Relaxed structures from a DFT study of these cases:
- phenylphosphonic acid adsorbed on amorphous SiO2 with 4.1 OH per nm²
- the reaction OH* + PhPO3H2 → C6H6O3P* + H2O (PhPO3H2 = phenylphosphonic acid) on amorphous SiO2 with 4.1 OH per nm²
- the reaction PhPO3H2 → C6H6O3P* + H* (by O-H scission, opening one of the surface's Si-O bonds; PhPO3H2 = phenylphosphonic acid) on amorphous SiO2 with 4.1 OH per nm²

They can include metastable forms and reference structures, such as a clean host or a free molecule. Learned potentials proposed many of the starting structures, and made any amorphous part.

A slab (H12O60Si29), relaxed in r2SCAN+rVV10 with the first 34 atoms held:
101
Lattice="12.0481 0 0 -0.1842 12.0409 0 0 0 32.5" pbc="T T F"
H 6.495 8.504 6
H 1.397 2.37 6.221
H 5.891 4.253 6.189
H 11.44 11.547 6.236
O 0.269 11.591 6.618
O 0.771 2.226 6.933
O 8.161 3.645 7.092
H 10.633 4.226 7.212
Si 6.606 3.958 7.436
Si 6.571 8.685 7.449
Si 0.771 0.764 7.654
O 7.192 10.182 7.744
H 2.94 4.14 7.884
Si 9.444 3.98 8.027
O 5.941 2.668 8.148
O 7.549 7.546 8.092
O 5.076 8.57 8.086
O 2.237 0.405 8.21
O 6.488 5.182 8.481
O 9.145 0.083 8.704
O 11.695 0.874 8.784
O 9.067 5.368 8.81
O 3.884 10.753 8.875
O 9.703 2.679 8.951
Si 7.654 6.183 8.968
Si 7.948 10.878 9.001
Si 3.326 0.06 9.347
Si 10.2 1.178 9.301
Si 4.285 9.267 9.312
O 8.806 9.659 9.647
O 2.968 8.441 9.835
O 6.863 11.426 10.101
O 5.329 9.28 10.562
O 2.308 11.819 10.685
Si 3.016 4.294 9.33
O 3.01 5.891 9.457
O 4.47 1.165 9.66
Si 5.367 2.515 9.67
O 4.386 3.749 9.987
O 1.809 3.592 10.157
O 7.321 6.419 10.536
Si 2.852 7.019 10.57
O 6.528 2.623 10.812
O 10.351 1.094 10.902
Si 9.195 9.472 11.216
O 1.408 6.786 11.277
O 11.729 3.276 11.549
O 10.681 9.993 11.503
O 4.134 7.027 11.576
Si 1.297 3.307 11.669
O 9 7.958 11.715
Si 7.106 11.491 11.705
O 9.042 3.181 11.774
Si 10.451 2.363 11.912
Si 4.96 8.4 11.91
O 7.965 0.861 12.035
Si 7.61 2.434 12.011
Si 7.654 7.082 11.965
Si 2.01 0.279 12.142
O 8.178 10.361 12.104
O 1.947 1.913 12.22
O 0.333 11.781 12.37
O 6.406 7.997 12.49
O 1.688 4.569 12.649
Si 1.178 6.119 12.742
O 5.864 11.321 12.725
O 3.964 9.254 12.846
Si 11.429 10.571 12.812
O 7.938 6.049 13.169
O 11.713 6.141 13.346
O 2.761 11.619 13.269
O 10.724 1.828 13.403
O 0.234 9.31 13.359
O 7.138 2.757 13.525
O 1.965 7.168 13.715
O 10.374 11.217 13.887
Si 3.37 10.274 13.956
Si 1.175 8.45 14.366
Si 5.952 11.277 14.378
Si 10.307 0.697 14.472
H 8.013 10.413 14.494
Si 8.234 6.459 14.729
O 8.748 0.924 14.811
Si 11.194 6.606 14.834
O 9.701 7.183 14.756
Si 7.39 1.846 14.876
O 2.283 9.496 14.884
O 7.133 10.26 14.857
O 4.574 10.673 14.937
O 6.229 0.727 14.95
H 7.025 8.337 15.132
O 7.109 7.401 15.367
O 0.149 7.757 15.421
O 8.346 5.107 15.628
O 11.263 0.959 15.751
O 11.109 5.32 15.836
H 11.848 4.716 15.931
H 9.252 4.928 15.928
H 7.543 3.694 16.069
O 7.325 2.749 16.187
H 11.147 0.431 16.542

A slab (C6H19O63PSi29), relaxed in r2SCAN+rVV10 with the first 34 atoms held:
118
Lattice="12.0481 0 0 -0.1842 12.0409 0 0 0 32.5" pbc="T T F"
H 6.495 8.504 6
H 1.397 2.37 6.221
H 5.891 4.253 6.189
H 11.44 11.547 6.236
O 0.269 11.59 6.618
O 0.771 2.226 6.933
O 8.161 3.645 7.092
H 10.634 4.226 7.212
Si 6.606 3.958 7.436
Si 6.571 8.685 7.449
Si 0.771 0.764 7.654
O 7.192 10.182 7.744
H 2.94 4.14 7.884
Si 9.444 3.98 8.027
O 5.941 2.668 8.148
O 7.549 7.546 8.092
O 5.076 8.57 8.086
O 2.237 0.405 8.21
O 6.488 5.182 8.481
O 9.145 0.083 8.704
O 11.695 0.874 8.784
O 9.067 5.368 8.81
O 3.884 10.753 8.875
O 9.703 2.679 8.951
Si 7.654 6.183 8.968
Si 7.948 10.878 9.001
Si 3.326 0.06 9.347
Si 10.2 1.178 9.301
Si 4.285 9.267 9.312
O 8.806 9.659 9.647
O 2.968 8.441 9.835
O 6.863 11.426 10.101
O 5.329 9.28 10.562
O 2.308 11.819 10.685
Si 3 4.302 9.344
O 2.889 5.885 9.576
O 4.463 1.179 9.668
Si 5.36 2.531 9.664
O 4.397 3.782 9.973
O 1.834 3.514 10.148
O 7.325 6.425 10.532
Si 2.799 7.054 10.661
O 6.551 2.652 10.778
O 10.395 1.099 10.887
Si 9.199 9.481 11.218
O 11.755 3.33 11.543
O 1.406 6.87 11.49
O 10.69 9.991 11.518
O 4.115 7.066 11.628
Si 1.323 3.314 11.674
O 9.022 7.963 11.703
Si 7.132 11.529 11.705
O 9.102 3.2 11.756
Si 10.507 2.374 11.885
Si 7.659 2.466 11.946
Si 4.998 8.408 11.917
O 8.026 0.898 11.969
Si 7.689 7.076 11.959
O 8.17 10.369 12.101
Si 2.032 0.269 12.15
O 1.885 1.888 12.235
O 6.435 7.979 12.497
O 0.446 11.607 12.487
O 1.791 4.567 12.629
O 5.917 11.476 12.778
Si 1.126 6.055 12.896
O 4.096 9.318 12.882
Si 11.42 10.484 12.872
O 7.981 6.021 13.134
O 2.919 11.735 13.215
O 10.85 1.713 13.301
O 11.673 5.734 13.426
O 7.177 2.81 13.454
O 0.047 9.161 13.513
Si 3.461 10.38 13.916
O 10.363 11.183 13.904
O 1.727 7.111 13.998
Si 10.375 0.677 14.419
Si 5.977 11.47 14.432
Si 1.14 8.531 14.526
O 8.813 0.97 14.728
Si 8.171 6.419 14.714
O 2.311 9.617 14.735
H 8.062 10.668 14.693
Si 7.517 1.952 14.801
O 10.532 3.753 14.947
Si 11.045 5.301 14.892
O 8.127 8.029 14.944
H 7.37 8.631 14.9
O 6.283 0.931 15.021
O 7.153 10.482 14.957
O 4.601 10.832 14.96
O 9.701 6.144 15.123
H 11.168 3.097 15.26
O 7.07 5.711 15.637
O 11.311 1.019 15.696
H 7.061 4.749 15.746
H 9.426 8.623 15.767
O 7.68 2.993 16.038
O 0.461 8.351 15.978
O 0.079 5.534 16.055
O 10.125 9.222 16.145
H 8.594 3.283 16.169
H 11.302 0.479 16.495
H 11.847 6.102 16.803
P 11.323 8.657 16.978
H 1.905 9.855 17.459
O 11.072 7.455 17.792
C 11.853 10.148 17.82
C 1.153 10.496 17.9
H 9.84 10.725 18.325
C 10.888 10.992 18.383
C 1.532 11.681 18.519
H 2.58 11.951 18.563
C 11.458 0.134 19.003
C 0.756 0.482 19.066
H 10.706 0.787 19.431
H 1.053 1.41 19.537

A slab (C6H19O63PSi29), relaxed in r2SCAN+rVV10 with the first 34 atoms held:
118
Lattice="12.0481 0 0 -0.1842 12.0409 0 0 0 32.5" pbc="T T F"
H 6.495 8.504 6
H 1.397 2.37 6.221
H 5.891 4.253 6.189
H 11.44 11.547 6.236
O 0.269 11.59 6.618
O 0.771 2.226 6.933
O 8.161 3.645 7.092
H 10.634 4.226 7.212
Si 6.606 3.958 7.436
Si 6.571 8.685 7.449
Si 0.771 0.764 7.654
O 7.192 10.182 7.744
H 2.94 4.14 7.884
Si 9.444 3.98 8.027
O 5.941 2.668 8.148
O 7.549 7.546 8.092
O 5.076 8.57 8.086
O 2.237 0.405 8.21
O 6.488 5.182 8.481
O 9.145 0.083 8.704
O 11.695 0.874 8.784
O 9.067 5.368 8.81
O 3.884 10.753 8.875
O 9.703 2.679 8.951
Si 7.654 6.183 8.968
Si 7.948 10.878 9
Si 3.326 0.06 9.346
Si 10.2 1.178 9.301
Si 4.285 9.267 9.312
O 8.806 9.659 9.647
O 2.968 8.441 9.835
O 6.863 11.426 10.101
O 5.329 9.28 10.562
O 2.308 11.819 10.685
Si 3.019 4.294 9.327
O 3.015 5.889 9.456
O 4.47 1.165 9.661
Si 5.365 2.514 9.668
O 4.388 3.749 9.991
O 1.813 3.574 10.138
O 7.329 6.409 10.542
Si 2.842 7.018 10.568
O 6.528 2.618 10.809
O 10.36 1.097 10.901
Si 9.197 9.475 11.217
O 1.393 6.774 11.259
O 11.738 3.282 11.539
O 10.681 10.002 11.513
O 4.127 7.029 11.575
O 9.048 3.192 11.744
Si 1.306 3.31 11.656
O 9.004 7.96 11.709
Si 7.111 11.496 11.704
Si 10.457 2.376 11.9
Si 4.959 8.398 11.907
O 7.983 0.864 12.032
Si 7.625 2.436 11.993
Si 7.662 7.082 11.971
Si 2.014 0.278 12.144
O 8.172 10.358 12.102
O 1.951 1.912 12.214
O 0.342 11.777 12.405
O 6.403 7.989 12.486
O 1.717 4.573 12.613
Si 1.189 6.117 12.738
O 5.867 11.354 12.729
Si 11.415 10.575 12.833
O 3.988 9.259 12.859
O 7.943 6.077 13.199
O 2.785 11.624 13.259
O 10.708 1.85 13.396
H 5.179 4.359 13.421
O 11.751 6.089 13.39
O 0.197 9.32 13.416
O 7.152 2.776 13.501
O 1.975 7.209 13.661
O 10.345 11.242 13.881
Si 3.385 10.282 13.959
H 3.687 2.587 14.31
C 4.555 4.558 14.282
Si 1.18 8.449 14.376
Si 5.96 11.319 14.38
Si 10.301 0.715 14.47
H 5.24 6.577 14.505
H 8.055 10.536 14.567
Si 8.294 6.528 14.743
O 9.774 7.207 14.731
O 8.76 0.996 14.847
C 3.721 3.563 14.778
O 6.227 0.776 14.946
Si 7.389 1.9 14.876
C 4.587 5.806 14.887
Si 11.24 6.557 14.886
O 2.296 9.502 14.881
O 7.162 10.332 14.869
O 4.589 10.695 14.94
H 7.179 8.482 15.132
O 7.212 7.538 15.359
O 0.216 7.709 15.45
H 1.064 0.883 15.597
O 1.923 1.358 15.666
O 8.353 5.192 15.67
O 11.287 0.822 15.753
C 2.903 3.84 15.873
O 11.069 5.319 15.899
H 7.538 3.774 16.046
H 9.264 5.024 15.985
C 3.794 6.074 15.999
H 11.686 4.573 16.099
H 11.383 1.709 16.167
O 7.285 2.834 16.162
P 1.746 2.67 16.523
C 2.942 5.099 16.488
H 3.834 7.049 16.471
O 0.333 3.146 16.565
H 2.306 5.308 17.341
O 2.177 2.337 18.013
H 3.085 2.022 18.095
